Relaxed structures from a DFT study of Ga on Zn's site at the coherent twin boundary on (111) in ZnSe (F-43m)

They can include metastable forms and reference structures, such as a clean host or a free molecule. Learned potentials proposed many of the starting structures, and made any amorphous part.

A guest at one site (GaSe120Zn119, charge +1), relaxed in r2SCAN:
240
Lattice="12.0207 -6.9402 0 0 13.8803 0 0 0 32.7394" pbc="T T T"
Se 6.01 -3.47 2.441
Se 10.017 -3.47 2.44
Se 0 0 2.44
Se 4.007 0 2.44
Se 8.014 0 2.444
Se 2.004 3.47 2.44
Se 6.011 3.47 2.441
Se 10.017 3.469 2.44
Se 0 6.939 2.441
Se 4.007 6.94 2.444
Se 8.014 6.94 2.44
Se 2.004 10.41 2.44
Zn 8.013 -4.626 3.246
Zn 2.004 -1.157 3.244
Zn 6.01 -1.157 3.25
Zn 10.018 -1.157 3.25
Zn 0 2.314 3.245
Zn 4.008 2.314 3.246
Zn 8.014 2.314 3.25
Zn 2.003 5.783 3.25
Zn 6.011 5.783 3.25
Zn 10.017 5.783 3.245
Zn 0 9.253 3.246
Zn 4.007 9.254 3.25
Se 8.012 -4.625 5.709
Se 2.004 -1.157 5.709
Se 6.008 -1.157 5.713
Se 10.019 -1.159 5.713
Se 0 2.314 5.71
Se 4.01 2.315 5.709
Se 8.015 2.316 5.713
Se 2.002 5.781 5.713
Se 6.013 5.783 5.713
Se 10.017 5.783 5.71
Se 0 9.251 5.709
Se 4.006 9.256 5.713
Zn 10.015 -5.782 6.509
Zn 4.005 -2.312 6.527
Zn 8.013 -2.312 6.521
Zn 2.006 1.158 6.509
Zn 6.012 1.157 6.521
Zn 10.017 1.155 6.521
Zn 0 4.625 6.527
Zn 4.009 4.628 6.521
Zn 8.016 4.628 6.527
Zn 2.004 8.095 6.521
Zn 6.009 8.097 6.521
Zn 0 11.565 6.509
Se 10.008 -5.778 8.988
Se 4 -2.31 9.005
Se 8.008 -2.31 8.992
Se 10.018 1.15 8.992
Se 2.013 1.162 8.988
Se 6.016 1.16 8.992
Se 0 4.619 9.005
Se 4.013 4.63 8.992
Se 8.021 4.631 9.005
Se 2.003 8.09 8.992
Se 6.005 8.101 8.992
Se 0 11.556 8.988
Zn 8 -4.619 9.799
Zn 10.012 -1.162 9.806
Zn 1.991 -1.149 9.763
Zn 6.009 -1.149 9.806
Zn 0 2.298 9.763
Zn 4.021 2.322 9.799
Zn 8.021 2.311 9.806
Zn 2.009 5.778 9.806
Zn 6.012 5.791 9.806
Zn 10.031 5.791 9.763
Zn 0 9.237 9.799
Zn 4 9.251 9.806
Se 8.003 -4.62 12.261
Se 6 -1.153 12.266
Se 10.019 -1.167 12.266
Se 1.987 -1.147 12.274
Se 0 2.294 12.275
Se 4.018 2.32 12.261
Se 8.022 2.32 12.266
Se 2.002 5.773 12.266
Se 6.02 5.788 12.266
Se 10.034 5.793 12.274
Se 0 9.24 12.261
Se 3.999 9.26 12.266
Zn 5.998 -3.463 13.097
Zn 9.975 -3.461 13.112
Ga 0 0 13.09
Zn 4.036 0.033 13.111
Zn 8.014 0 13.091
Zn 10.031 3.429 13.111
Zn 2.046 3.479 13.111
Zn 6.023 3.477 13.097
Zn 0 6.926 13.097
Zn 4.007 6.94 13.091
Zn 7.985 6.973 13.111
Zn 1.99 10.369 13.111
Se 6.012 -3.471 15.543
Se 10.018 -3.462 15.548
Se 0 0 15.521
Se 4.014 -0.005 15.547
Se 8.013 0 15.539
Se 2.002 3.479 15.547
Se 6.008 3.469 15.543
Se 10.009 3.466 15.548
Se 0 6.942 15.543
Se 4.007 6.94 15.539
Se 8.006 6.935 15.548
Se 2.011 10.406 15.547
Zn 9.975 -5.76 16.37
Zn 4.017 -2.32 16.381
Zn 8.005 -2.307 16.377
Zn 10.015 1.145 16.376
Zn 2.045 1.181 16.37
Zn 6.02 1.16 16.376
Zn 0 4.638 16.381
Zn 4.015 4.634 16.376
Zn 8.003 4.62 16.38
Zn 2.005 8.086 16.376
Zn 6 8.1 16.377
Zn -0.001 11.518 16.37
Se 10.024 -5.788 18.805
Se 4.01 -2.315 18.819
Se 8.016 -2.314 18.817
Se 1.996 1.152 18.804
Se 6.009 1.155 18.817
Se 10.016 1.158 18.817
Se 0 4.63 18.819
Se 4.004 4.626 18.817
Se 8.01 4.625 18.819
Se 2.004 8.099 18.817
Se 6.011 8.095 18.817
Se 0 11.575 18.805
Zn 8.015 -4.628 19.638
Zn 2.008 -1.16 19.642
Zn 6.013 -1.158 19.646
Zn 10.016 -1.154 19.646
Zn 0 2.319 19.642
Zn 4.005 2.312 19.638
Zn 8.011 2.311 19.646
Zn 2.004 5.786 19.646
Zn 6.007 5.782 19.646
Zn 10.012 5.78 19.642
Zn -0.001 9.255 19.638
Zn 4.009 9.251 19.646
Se 8.016 -4.629 22.082
Se 2.002 -1.157 22.083
Se 6.011 -1.158 22.088
Se 10.017 -1.156 22.088
Se 0 2.312 22.083
Se 4.003 2.311 22.082
Se 8.012 2.313 22.088
Se 2.003 5.784 22.088
Se 6.009 5.782 22.088
Se 10.017 5.783 22.083
Se -0.001 9.257 22.082
Se 4.007 9.253 22.088
Zn 6.012 -3.472 22.914
Zn 10.017 -3.47 22.914
Zn -0.001 0 22.914
Zn 4.007 -0.001 22.914
Zn 8.013 0 22.917
Zn 2.002 3.47 22.915
Zn 6.007 3.468 22.914
Zn 10.016 3.47 22.914
Zn 0 6.943 22.914
Zn 4.006 6.94 22.917
Zn 8.013 6.939 22.914
Zn 2.003 10.41 22.914
Se 6.011 -3.471 25.367
Se 10.017 -3.471 25.367
Se 0 0 25.366
Se 4.006 -0.001 25.367
Se 8.013 0 25.369
Se 2.003 3.47 25.367
Se 6.009 3.469 25.367
Se 10.017 3.47 25.367
Se 0 6.941 25.367
Se 4.007 6.94 25.369
Se 8.014 6.94 25.367
Se 2.003 10.41 25.367
Zn 8.014 -4.627 26.189
Zn 2.003 -1.157 26.189
Zn 6.01 -1.158 26.189
Zn 10.018 -1.157 26.189
Zn 0 2.313 26.189
Zn 4.006 2.313 26.189
Zn 8.013 2.314 26.189
Zn 2.003 5.783 26.189
Zn 6.01 5.783 26.189
Zn 10.017 5.783 26.189
Zn 0 9.254 26.189
Zn 4.007 9.254 26.189
Se 8.014 -4.627 28.639
Se 2.003 -1.157 28.638
Se 6.01 -1.157 28.639
Se 10.017 -1.157 28.639
Se 0 2.313 28.638
Se 4.007 2.313 28.639
Se 8.014 2.313 28.639
Se 2.003 5.783 28.639
Se 6.01 5.783 28.639
Se 10.017 5.783 28.638
Se 0 9.253 28.639
Se 4.007 9.253 28.639
Zn 10.017 -5.784 29.454
Zn 4.007 -2.314 29.454
Zn 8.014 -2.313 29.454
Zn 2.003 1.156 29.454
Zn 6.011 1.156 29.454
Zn 10.017 1.156 29.454
Zn 0 4.626 29.454
Zn 4.007 4.627 29.454
Zn 8.014 4.627 29.454
Zn 2.003 8.096 29.454
Zn 6.01 8.097 29.454
Zn 0 11.567 29.454
Se 10.017 -5.784 31.909
Se 4.007 -2.313 31.909
Se 8.013 -2.313 31.91
Se 2.003 1.157 31.909
Se 6.011 1.157 31.91
Se 10.017 1.156 31.91
Se 0 4.626 31.909
Se 4.007 4.627 31.91
Se 8.014 4.627 31.909
Se 2.004 8.096 31.91
Se 6.01 8.097 31.91
Se 0 11.567 31.909
Zn 6.01 -3.47 32.721
Zn 10.017 -3.47 32.72
Zn 0 0 32.72
Zn 4.007 0 32.72
Zn 8.014 0 32.723
Zn 2.004 3.47 32.72
Zn 6.011 3.47 32.721
Zn 10.017 3.47 32.72
Zn 0 6.94 32.721
Zn 4.007 6.94 32.723
Zn 8.014 6.94 32.72
Zn 2.003 10.41 32.72

A guest at one site (GaSe120Zn119, charge +1), relaxed in r2SCAN:
240
Lattice="12.0207 -6.9402 0 0 13.8803 0 0 0 32.7394" pbc="T T T"
Zn 6.023 -3.477 -0.002
Zn 10.031 -3.428 0.013
Zn 4.036 -0.032 0.013
Zn 1.99 3.512 0.013
Zn 5.998 3.463 -0.002
Zn 9.975 3.461 0.013
Zn 7.985 6.908 0.013
Zn 0 6.954 -0.002
Zn 2.046 10.401 0.013
Se 6.009 -3.469 2.444
Se 10.01 -3.466 2.449
Se 0 0 2.423
Se 4.015 0.005 2.449
Se 8.014 0 2.441
Se 2.012 3.474 2.449
Se 6.013 3.471 2.444
Se 10.018 3.461 2.449
Se 0 6.938 2.444
Se 4.007 6.94 2.441
Se 8.007 6.945 2.449
Se 2.003 10.401 2.449
Zn 8.004 -4.621 3.281
Zn 2.046 -1.181 3.272
Zn 6.021 -1.16 3.278
Zn 10.015 -1.146 3.278
Zn 4.018 2.319 3.281
Zn 8.006 2.306 3.278
Zn 0 2.362 3.272
Zn 2.006 5.794 3.278
Zn 6 5.78 3.278
Zn 9.976 5.759 3.272
Zn 0 9.242 3.281
Zn 4.015 9.246 3.278
Se 8.011 -4.625 5.719
Se 1.997 -1.153 5.706
Se 6.01 -1.155 5.718
Se 10.016 -1.158 5.718
Se 0 2.305 5.706
Se 4.01 2.315 5.72
Se 8.016 2.313 5.718
Se 2.005 5.782 5.718
Se 6.012 5.785 5.718
Se 10.025 5.788 5.706
Se 0 9.25 5.719
Se 4.005 9.254 5.718
Zn 10.012 -5.781 6.548
Zn 4.006 -2.313 6.545
Zn 2.009 1.16 6.548
Zn 0 4.626 6.545
Zn 8.015 4.627 6.545
Zn 0 11.561 6.548
Zn 8.012 -2.311 6.552
Zn 6.013 1.158 6.552
Zn 10.017 1.154 6.552
Zn 4.009 4.629 6.552
Zn 2.004 8.094 6.552
Zn 6.008 8.098 6.552
Se 10.018 -5.784 8.995
Se 4.005 -2.312 8.994
Se 8.013 -2.313 9
Se 2.003 1.157 8.995
Se 6.011 1.157 9
Se 10.018 1.156 9
Se 0 4.624 8.994
Se 4.008 4.627 9
Se 8.016 4.628 8.994
Se 2.003 8.096 9
Se 6.01 8.097 9
Se 0 11.567 8.995
Zn 8.014 -4.627 9.824
Zn 2.003 -1.156 9.824
Zn 6.009 -1.157 9.824
Zn 10.018 -1.158 9.824
Zn 0 2.313 9.824
Zn 4.007 2.313 9.824
Zn 8.015 2.315 9.824
Zn 2.003 5.782 9.824
Zn 6.012 5.784 9.824
Zn 10.018 5.784 9.824
Zn 0 9.254 9.824
Zn 4.006 9.255 9.824
Se 8.015 -4.627 12.27
Se 2.003 -1.156 12.269
Se 6.01 -1.157 12.27
Se 10.018 -1.157 12.27
Se 0 2.313 12.269
Se 4.007 2.313 12.27
Se 8.014 2.314 12.27
Se 2.003 5.783 12.27
Se 6.011 5.783 12.27
Se 10.018 5.784 12.269
Se 0 9.254 12.27
Se 4.007 9.254 12.27
Zn 6.011 -3.47 13.09
Zn 10.018 -3.47 13.09
Zn 0 0 13.089
Zn 4.007 0 13.09
Zn 8.014 0 13.088
Zn 2.003 3.47 13.09
Zn 6.01 3.47 13.089
Zn 10.017 3.47 13.09
Zn 0 6.941 13.09
Zn 4.007 6.94 13.088
Zn 8.014 6.94 13.09
Zn 2.004 10.41 13.09
Se 6.011 -3.47 15.54
Se 10.018 -3.47 15.54
Se 0 0 15.54
Se 4.007 0 15.54
Se 8.014 0 15.539
Se 2.003 3.47 15.54
Se 6.01 3.47 15.54
Se 10.017 3.47 15.54
Se 0 6.941 15.54
Se 4.007 6.94 15.539
Se 8.014 6.94 15.54
Se 2.004 10.41 15.54
Zn 10.017 -5.783 16.356
Zn 4.007 -2.313 16.356
Zn 8.014 -2.313 16.356
Zn 2.003 1.157 16.356
Zn 6.011 1.156 16.356
Zn 10.017 1.157 16.356
Zn 0 4.627 16.356
Zn 4.007 4.627 16.356
Zn 8.014 4.627 16.356
Zn 2.004 8.097 16.356
Zn 6.01 8.097 16.356
Zn 0 11.567 16.356
Se 10.018 -5.784 18.811
Se 4.007 -2.313 18.811
Se 8.014 -2.313 18.811
Se 2.003 1.157 18.811
Se 6.011 1.156 18.811
Se 10.017 1.157 18.811
Se 0 4.627 18.811
Se 4.007 4.627 18.811
Se 8.014 4.627 18.811
Se 2.004 8.097 18.811
Se 6.01 8.097 18.811
Se 0 11.567 18.811
Zn 8.014 -4.627 19.621
Zn 2.004 -1.157 19.622
Zn 6.01 -1.157 19.622
Zn 10.018 -1.156 19.622
Zn 0 2.314 19.622
Zn 4.007 2.313 19.621
Zn 8.014 2.314 19.622
Zn 2.003 5.784 19.622
Zn 6.01 5.783 19.622
Zn 10.017 5.783 19.622
Zn 0 9.253 19.621
Zn 4.007 9.254 19.622
Se 8.014 -4.627 22.08
Se 2.004 -1.157 22.082
Se 6.01 -1.158 22.082
Se 10.018 -1.156 22.081
Se 0 2.314 22.082
Se 4.007 2.313 22.081
Se 8.013 2.314 22.081
Se 2.003 5.784 22.082
Se 6.01 5.782 22.081
Se 10.017 5.783 22.082
Se 0 9.254 22.081
Se 4.008 9.254 22.082
Zn 6.012 -3.471 22.896
Zn 10.017 -3.47 22.893
Zn 0 0 22.891
Zn 4.008 0 22.893
Zn 8.014 0 22.893
Zn 2.004 3.471 22.893
Zn 6.009 3.469 22.896
Zn 10.017 3.469 22.893
Zn 0 6.942 22.896
Zn 4.007 6.94 22.893
Zn 8.013 6.941 22.893
Zn 2.004 10.409 22.893
Se 6.015 -3.473 25.366
Se 10.016 -3.468 25.363
Se 0 0 25.362
Se 4.01 0 25.364
Se 8.014 0 25.361
Se 2.005 3.472 25.364
Se 6.006 3.468 25.366
Se 10.016 3.468 25.364
Se 0 6.945 25.366
Se 4.007 6.94 25.361
Se 8.011 6.94 25.364
Se 2.005 10.408 25.364
Zn 8.018 -4.629 26.175
Zn 2.006 -1.158 26.158
Zn 6.014 -1.159 26.169
Zn 10.018 -1.153 26.169
Zn 0 2.316 26.158
Zn 4.004 2.311 26.175
Zn 8.011 2.312 26.169
Zn 2.004 5.787 26.169
Zn 6.007 5.782 26.169
Zn 10.015 5.782 26.158
Zn 0 9.258 26.175
Zn 4.01 9.252 26.169
Se 8.021 -4.631 28.646
Se 2.013 -1.162 28.63
Se 6.016 -1.16 28.633
Se 10.017 -1.15 28.633
Se 0 2.324 28.629
Se 4.001 2.31 28.647
Se 8.008 2.31 28.633
Se 2.004 5.79 28.633
Se 6.005 5.78 28.633
Se 10.008 5.778 28.629
Se 0 9.261 28.647
Se 4.013 9.25 28.633
Zn 10.03 -5.791 29.404
Zn 4.021 -2.322 29.439
Zn 8.021 -2.311 29.446
Zn 1.991 1.149 29.403
Zn 6.009 1.149 29.446
Zn 10.012 1.162 29.446
Zn 0 4.643 29.438
Zn 4 4.629 29.445
Zn 8 4.619 29.439
Zn 2.009 8.102 29.446
Zn 6.012 8.09 29.446
Zn 0 11.582 29.403
Se 10.035 -5.793 31.916
Se 4.019 -2.32 31.901
Se 8.022 -2.32 31.907
Se 1.987 1.147 31.916
Se 6.001 1.153 31.907
Se 10.019 1.167 31.907
Se 0 4.64 31.901
Se 3.999 4.62 31.907
Se 8.003 4.62 31.901
Se 2.002 8.107 31.907
Se 6.021 8.093 31.907
Se 0 11.586 31.916
Ga 0 0 32.732
Zn 8.014 0 32.732
Zn 4.007 6.94 32.732
